Relaxed structures from a DFT study of TiCl2 adsorbed on Al-terminated γ-TiAl(110)

They can include metastable forms and reference structures, such as a clean host or a free molecule. Learned potentials proposed many of the starting structures, and made any amorphous part.

A slab (Al48Cl2Ti37, net moment 0.4 μB), relaxed in rev-vdW-DF2 with the first 48 atoms held:
87
Lattice="12.1905 0 0 -4.0635 11.2331 0 0 0 25" pbc="T T F"
Al 0 1.404 6
Al 4.064 1.404 6
Al 8.127 1.404 6
Al 0 4.212 6
Al 4.064 4.212 6
Al 8.127 4.212 6
Al 0 7.021 6
Al 4.064 7.021 6
Al 8.127 7.021 6
Al 0 9.829 6
Al 4.064 9.829 6
Al 8.127 9.829 6
Ti 2.032 0 7.404
Ti 6.095 0 7.404
Ti 10.159 0 7.404
Ti 2.032 2.808 7.404
Ti 6.095 2.808 7.404
Ti 10.159 2.808 7.404
Ti -2.032 5.617 7.404
Ti 2.032 5.617 7.404
Ti 6.095 5.617 7.404
Ti -2.032 8.425 7.404
Ti 2.032 8.425 7.404
Ti 6.095 8.425 7.404
Al 0 1.404 8.808
Al 4.064 1.404 8.808
Al 8.127 1.404 8.808
Al 0 4.212 8.808
Al 4.064 4.212 8.808
Al 8.127 4.212 8.808
Al 0 7.021 8.808
Al 4.064 7.021 8.808
Al 8.127 7.021 8.808
Al 0 9.829 8.808
Al 4.064 9.829 8.808
Al 8.127 9.829 8.808
Ti 2.032 0 10.212
Ti 6.095 0 10.212
Ti 10.159 0 10.212
Ti 2.032 2.808 10.212
Ti 6.095 2.808 10.212
Ti 10.159 2.808 10.212
Ti -2.032 5.617 10.212
Ti 2.032 5.617 10.212
Ti 6.095 5.617 10.212
Ti -2.032 8.425 10.212
Ti 2.032 8.425 10.212
Ti 6.095 8.425 10.212
Al -0.004 1.394 11.639
Al 4.066 1.413 11.634
Al 8.126 1.4 11.628
Al -0.003 4.204 11.634
Al 4.068 4.222 11.639
Al 8.128 4.216 11.628
Al -0.002 7.006 11.622
Al 4.062 7.018 11.649
Al 8.139 7.026 11.626
Al 0.002 9.843 11.622
Al 4.052 9.824 11.626
Al 8.129 9.831 11.649
Ti 6.101 2.83 13.037
Ti 10.153 2.787 13.037
Ti 10.151 5.619 13.046
Ti -1.965 8.426 13.025
Ti 1.966 8.424 13.025
Ti 2.04 11.231 13.046
Ti 2.043 0.001 13.053
Ti 2.032 2.808 13.051
Ti 2.02 5.616 13.053
Ti 6.118 5.647 13.075
Ti 6.095 8.425 13.079
Ti 6.072 11.203 13.075
Al 8.111 1.414 14.347
Al 8.143 4.203 14.347
Al 0.003 1.395 14.365
Al 4.077 1.413 14.359
Al -0.014 4.203 14.359
Al 4.061 4.221 14.365
Al -0.01 7.008 14.376
Al 4.01 7.021 14.398
Al 8.236 7.016 14.432
Al 0.011 9.842 14.376
Al 3.955 9.834 14.432
Al 8.18 9.829 14.398
Ti 6.095 8.425 15.696
Cl 7.595 7.034 16.834
Cl 4.597 9.815 16.836

A slab (Al48Cl2Ti37, net moment 0.5 μB), relaxed in rev-vdW-DF2 with the first 48 atoms held:
87
Lattice="12.1905 0 0 -4.0635 11.2331 0 0 0 25" pbc="T T F"
Al 0 1.404 6
Al 4.064 1.404 6
Al 8.127 1.404 6
Al 0 4.212 6
Al 4.064 4.212 6
Al 8.127 4.212 6
Al 0 7.021 6
Al 4.064 7.021 6
Al 8.127 7.021 6
Al 0 9.829 6
Al 4.064 9.829 6
Al 8.127 9.829 6
Ti 2.032 0 7.404
Ti 6.095 0 7.404
Ti 10.159 0 7.404
Ti 2.032 2.808 7.404
Ti 6.095 2.808 7.404
Ti 10.159 2.808 7.404
Ti -2.032 5.617 7.404
Ti 2.032 5.617 7.404
Ti 6.095 5.617 7.404
Ti -2.032 8.425 7.404
Ti 2.032 8.425 7.404
Ti 6.095 8.425 7.404
Al 0 1.404 8.808
Al 4.064 1.404 8.808
Al 8.127 1.404 8.808
Al 0 4.212 8.808
Al 4.064 4.212 8.808
Al 8.127 4.212 8.808
Al 0 7.021 8.808
Al 4.064 7.021 8.808
Al 8.127 7.021 8.808
Al 0 9.829 8.808
Al 4.064 9.829 8.808
Al 8.127 9.829 8.808
Ti 2.032 0 10.212
Ti 6.095 0 10.212
Ti 10.159 0 10.212
Ti 2.032 2.808 10.212
Ti 6.095 2.808 10.212
Ti 10.159 2.808 10.212
Ti -2.032 5.617 10.212
Ti 2.032 5.617 10.212
Ti 6.095 5.617 10.212
Ti -2.032 8.425 10.212
Ti 2.032 8.425 10.212
Ti 6.095 8.425 10.212
Al 0.004 1.426 11.638
Al 4.062 1.393 11.631
Al 8.127 1.401 11.625
Al 4.082 4.197 11.617
Al 8.105 4.2 11.613
Al 4.084 7.036 11.617
Al 8.105 7.034 11.613
Al -0.007 9.805 11.638
Al 4.068 9.835 11.632
Al 8.131 9.84 11.626
Al 0.005 4.231 11.665
Al 0.001 7.001 11.665
Ti 10.172 0.033 13.037
Ti 2.062 2.831 13.048
Ti 6.106 2.787 13.045
Ti 2.18 5.617 13.035
Ti 6.088 5.617 13.011
Ti 2.056 8.398 13.047
Ti 6.118 8.447 13.044
Ti -2.023 11.223 13.047
Ti 2.015 11.21 13.038
Ti 10.149 2.853 13.076
Ti 9.996 5.616 13.073
Ti -2.046 8.383 13.078
Al 8.104 1.372 14.333
Al 8.11 9.868 14.341
Al 0.018 1.436 14.365
Al 4.072 1.392 14.361
Al 4.114 4.199 14.379
Al 0.077 4.256 14.399
Al 0.072 6.974 14.398
Al 4.118 7.038 14.378
Al 0.001 9.796 14.369
Al 4.081 9.833 14.35
Al 8.013 4.167 14.469
Al 8.015 7.065 14.472
Ti 10.091 5.613 15.641
Cl 8.901 3.89 16.761
Cl 8.9 7.335 16.764

A slab (Al48Cl2Ti37, net moment 0.5 μB), relaxed in rev-vdW-DF2 with the first 48 atoms held:
87
Lattice="12.1905 0 0 -4.0635 11.2331 0 0 0 25" pbc="T T F"
Al 0 1.404 6
Al 4.064 1.404 6
Al 8.127 1.404 6
Al 0 4.212 6
Al 4.064 4.212 6
Al 8.127 4.212 6
Al 0 7.021 6
Al 4.064 7.021 6
Al 8.127 7.021 6
Al 0 9.829 6
Al 4.064 9.829 6
Al 8.127 9.829 6
Ti 2.032 0 7.404
Ti 6.095 0 7.404
Ti 10.159 0 7.404
Ti 2.032 2.808 7.404
Ti 6.095 2.808 7.404
Ti 10.159 2.808 7.404
Ti -2.032 5.617 7.404
Ti 2.032 5.617 7.404
Ti 6.095 5.617 7.404
Ti -2.032 8.425 7.404
Ti 2.032 8.425 7.404
Ti 6.095 8.425 7.404
Al 0 1.404 8.808
Al 4.064 1.404 8.808
Al 8.127 1.404 8.808
Al 0 4.212 8.808
Al 4.064 4.212 8.808
Al 8.127 4.212 8.808
Al 0 7.021 8.808
Al 4.064 7.021 8.808
Al 8.127 7.021 8.808
Al 0 9.829 8.808
Al 4.064 9.829 8.808
Al 8.127 9.829 8.808
Ti 2.032 0 10.212
Ti 6.095 0 10.212
Ti 10.159 0 10.212
Ti 2.032 2.808 10.212
Ti 6.095 2.808 10.212
Ti 10.159 2.808 10.212
Ti -2.032 5.617 10.212
Ti 2.032 5.617 10.212
Ti 6.095 5.617 10.212
Ti -2.032 8.425 10.212
Ti 2.032 8.425 10.212
Ti 6.095 8.425 10.212
Al -0.003 1.401 11.637
Al 4.069 1.399 11.637
Al 8.125 1.392 11.611
Al -0.011 4.216 11.636
Al 4.073 4.217 11.636
Al 8.128 4.231 11.618
Al 0.001 7.017 11.639
Al 4.058 7.009 11.639
Al 8.132 7.03 11.632
Al -0.005 9.835 11.638
Al 4.06 9.813 11.626
Al 8.136 9.842 11.637
Ti 6.161 2.812 13.008
Ti 10.089 2.812 13.01
Ti -2.034 8.449 13.042
Ti 2.027 8.397 13.048
Ti 6.103 8.423 13.036
Ti 2.057 11.221 13.026
Ti 6.066 11.228 13.026
Ti 2.035 0.05 13.114
Ti 2.036 2.834 13.079
Ti -2.03 5.617 13.05
Ti 2.027 5.578 13.113
Ti 6.098 5.613 13.052
Al -0.091 1.389 14.354
Al 4.157 1.386 14.357
Al 8.123 1.396 14.364
Al 8.129 4.224 14.381
Al -0.019 7.027 14.364
Al 4.076 7.019 14.36
Al 8.132 7.027 14.363
Al 0.021 9.828 14.361
Al 4.064 9.814 14.355
Al 8.108 9.832 14.361
Al -0.132 4.212 14.484
Al 4.193 4.213 14.484
Ti 2.032 2.833 15.63
Cl 0.225 3.882 16.843
Cl 3.838 3.881 16.844
